Relaxed crystal structures

Li5AsS4Cl2 (Amm2), relaxed in r2SCAN:
{"group": "Amm2", "cell": {"a": 7.244, "b": 10.565, "c": 5.992}, "sites": [["Li", "2a", 0, 0, 0], ["Li", "8f", 0.2506, 0.1928, 0.4876], ["As", "2b", 0.5, 0, 0.9434], ["S", "4c", 0.2553, 0, 0.7327], ["S", "4e", 0.5, 0.1673, 0.1568], ["Cl", "4d", 0, 0.1758, 0.2304]]}

Li3NbO4 (Fmm2), relaxed in r2SCAN:
{"group": "Fmm2", "cell": {"a": 8.41, "b": 5.848, "c": 5.853}, "sites": [["Nb", "4a", 0, 0, 0.035], ["Li", "4a", 0, 0, 0.5193], ["Li", "8b", 0.25, 0.25, 0.2619], ["O", "8c", 0, 0.2466, 0.2592], ["O", "8d", 0.2257, 0, 0.0008]]}

Li7NbO4F4 (Fmm2), relaxed in r2SCAN:
{"group": "Fmm2", "cell": {"a": 16.276, "b": 5.782, "c": 5.783}, "sites": [["Nb", "4a", 0, 0, 0.025], ["Li", "4a", 0, 0, 0.5123], ["Li", "16e", 0.1329, 0.2532, 0.2515], ["Li", "8d", 0.2469, 0, -0.0009], ["O", "8c", 0, 0.2478, 0.2542], ["O", "8d", 0.1175, 0, -0.0031], ["F", "8d", 0.1292, 0, 0.5007], ["F", "8b", 0.25, 0.25, 0.249]]}

Li7NbO4F4 (Fmm2), relaxed in HSE06:
{"group": "Fmm2", "cell": {"a": 16.328, "b": 5.784, "c": 5.786}, "sites": [["Nb", "4a", 0, 0, 0.027], ["Li", "4a", 0, 0, 0.512], ["Li", "16e", 0.1327, 0.2541, 0.2494], ["Li", "8d", 0.2471, 0, -0.0034], ["O", "8c", 0, 0.2466, 0.2519], ["O", "8d", 0.116, 0, -0.0066], ["F", "8d", 0.1297, 0, 0.498], ["F", "8b", 0.25, 0.25, 0.2464]]}

Li7TaO4F4 (I4/mmm), relaxed in r2SCAN:
{"group": "I4/mmm", "cell": {"a": 4.062, "c": 16.381}, "sites": [["Li", "2a", 0, 0, 0], ["Li", "4e", 0, 0, 0.2537], ["Li", "8g", 0, 0.5, 0.1336], ["Ta", "2b", 0, 0, 0.5], ["O", "4c", 0, 0.5, 0], ["O", "4e", 0, 0, 0.3824], ["F", "4d", 0, 0.5, 0.25], ["F", "4e", 0, 0, 0.1293]]}

Li3TaO4 (I4/mmm), relaxed in r2SCAN:
{"group": "I4/mmm", "cell": {"a": 4.088, "c": 8.522}, "sites": [["Li", "2a", 0, 0, 0], ["Li", "4d", 0, 0.5, 0.25], ["Ta", "2b", 0, 0, 0.5], ["O", "4c", 0, 0.5, 0], ["O", "4e", 0, 0, 0.275]]}

Li3TaO4 (C2/m), relaxed in r2SCAN:
{"group": "C2/m", "cell": {"a": 9.565, "b": 4.032, "c": 8.628, "beta": 117.89}, "sites": [["Li", "4i", 0.0984, 0, 0.4339], ["Li", "4i", 0.1429, 0, 0.9315], ["Li", "4i", 0.3784, 0, 0.343], ["Ta", "4i", 0.3733, 0, 0.7941], ["O", "4i", 0.1202, 0, 0.1967], ["O", "4i", 0.1485, 0, 0.6927], ["O", "4i", 0.3855, 0, 0.0436], ["O", "4i", 0.3922, 0, 0.5863]]}

Li3SbO4 (C2/m), relaxed in r2SCAN:
{"group": "C2/m", "cell": {"a": 9.658, "b": 4.034, "c": 8.603, "beta": 117.59}, "sites": [["Li", "4i", 0.1042, 0, 0.4389], ["Li", "4i", 0.1348, 0, 0.9231], ["Li", "4i", 0.3803, 0, 0.3476], ["Sb", "4i", 0.3753, 0, 0.7991], ["O", "4i", 0.1163, 0, 0.192], ["O", "4i", 0.151, 0, 0.6967], ["O", "4i", 0.3875, 0, 0.0425], ["O", "4i", 0.3949, 0, 0.5879]]}

Li3NbO4 (C2), relaxed in r2SCAN:
{"group": "C2", "cell": {"a": 9.512, "b": 4.063, "c": 8.559, "beta": 117.7}, "sites": [["Li", "4c", 0.1006, 0.005, 0.4336], ["Li", "4c", 0.141, 0.0058, 0.9354], ["Li", "4c", 0.3778, 0.0051, 0.3366], ["Nb", "4c", 0.3714, 0.0145, 0.7936], ["O", "4c", 0.1224, 0.0024, 0.1959], ["O", "4c", 0.1467, 0.0023, 0.693], ["O", "4c", 0.3857, 0.002, 0.0465], ["O", "4c", 0.3899, 0.0022, 0.5848]]}

Li3TaS4 (C2), relaxed in r2SCAN:
{"group": "C2", "cell": {"a": 11.612, "b": 5.313, "c": 10.27, "beta": 117.95}, "sites": [["Li", "4c", 0.1326, 0.0046, 0.4492], ["Li", "4c", 0.1319, 0.0001, 0.9387], ["Li", "4c", 0.3746, 0.005, 0.3097], ["Ta", "4c", 0.3674, 0.0851, 0.798], ["S", "4c", 0.1245, 0.0101, 0.1887], ["S", "4c", 0.1438, 0.0088, 0.7007], ["S", "4c", 0.3912, 0.0004, 0.0515], ["S", "4c", 0.3838, 0.0098, 0.5835]]}

Li2MgZrS4 (C2/m), relaxed in r2SCAN:
{"group": "C2/m", "cell": {"a": 11.745, "b": 5.171, "c": 10.591, "beta": 117.71}, "sites": [["Li", "4i", 0.1241, 0, 0.1871], ["Li", "4i", 0.3753, 0, 0.5659], ["Mg", "4i", 0.3757, 0, 0.0592], ["Zr", "4i", 0.1313, 0, 0.6881], ["S", "4i", 0.1187, 0, 0.443], ["S", "4i", 0.1257, 0, 0.9283], ["S", "4i", 0.3731, 0, 0.8144], ["S", "4i", 0.3745, 0, 0.3063]]}

Li2CaZrS4 (C2), relaxed in r2SCAN:
{"group": "C2", "cell": {"a": 12.059, "b": 5.349, "c": 11.008, "beta": 117.52}, "sites": [["Li", "4c", 0.1299, 0.005, 0.2202], ["Li", "4c", 0.377, 0.0037, 0.5633], ["Ca", "4c", 0.3785, 0.0083, 0.0631], ["Zr", "4c", 0.1276, 0.0382, 0.6811], ["S", "4c", 0.1154, 0.0026, 0.4447], ["S", "4c", 0.116, 0.0076, 0.9067], ["S", "4c", 0.3615, 0.0035, 0.7985], ["S", "4c", 0.3731, 0.0056, 0.3181]]}

Li2CaHfS4 (C2), relaxed in r2SCANh:
{"group": "C2", "cell": {"a": 12.035, "b": 5.317, "c": 11.003, "beta": 117.79}, "sites": [["Li", "4c", 0.1312, 0.005, 0.2233], ["Li", "4c", 0.378, 0.0036, 0.5631], ["Ca", "4c", 0.379, 0.0073, 0.063], ["Hf", "4c", 0.127, 0.0372, 0.6808], ["S", "4c", 0.1143, 0.0024, 0.4459], ["S", "4c", 0.1155, 0.0067, 0.9036], ["S", "4c", 0.3599, 0.0031, 0.7972], ["S", "4c", 0.3731, 0.0042, 0.318]]}

Li2CaZrSe4 (C2), relaxed in r2SCAN:
{"group": "C2", "cell": {"a": 12.599, "b": 5.645, "c": 11.429, "beta": 117.56}, "sites": [["Li", "4c", 0.1297, 0.005, 0.2131], ["Li", "4c", 0.3775, 0.0006, 0.5651], ["Ca", "4c", 0.3777, 0.0127, 0.0623], ["Zr", "4c", 0.1262, 0.0554, 0.6817], ["Se", "4c", 0.1158, 0.0045, 0.4442], ["Se", "4c", 0.1155, 0.0119, 0.9106], ["Se", "4c", 0.3615, 0.0061, 0.7984], ["Se", "4c", 0.3737, 0.0125, 0.3184]]}

Li3SbO4 (I4/mmm), relaxed in r2SCAN:
{"group": "I4/mmm", "cell": {"a": 4.122, "c": 8.581}, "sites": [["Li", "2a", 0, 0, 0], ["Li", "4d", 0, 0.5, 0.25], ["Sb", "2b", 0, 0, 0.5], ["O", "4c", 0, 0.5, 0], ["O", "4e", 0, 0, 0.2791]]}

Li3NbO4 (C2), relaxed in HSE06:
{"group": "C2", "cell": {"a": 9.54, "b": 4.044, "c": 8.599, "beta": 117.95}, "sites": [["Li", "4c", 0.0974, 0.006, 0.4317], ["Li", "4c", 0.1429, 0.0074, 0.934], ["Li", "4c", 0.3761, 0.0062, 0.3399], ["Nb", "4c", 0.3735, 0.0181, 0.7936], ["O", "4c", 0.1208, 0.0024, 0.1978], ["O", "4c", 0.1502, 0.0027, 0.6926], ["O", "4c", 0.3858, 0.0025, 0.0435], ["O", "4c", 0.3938, 0.0024, 0.5886]]}
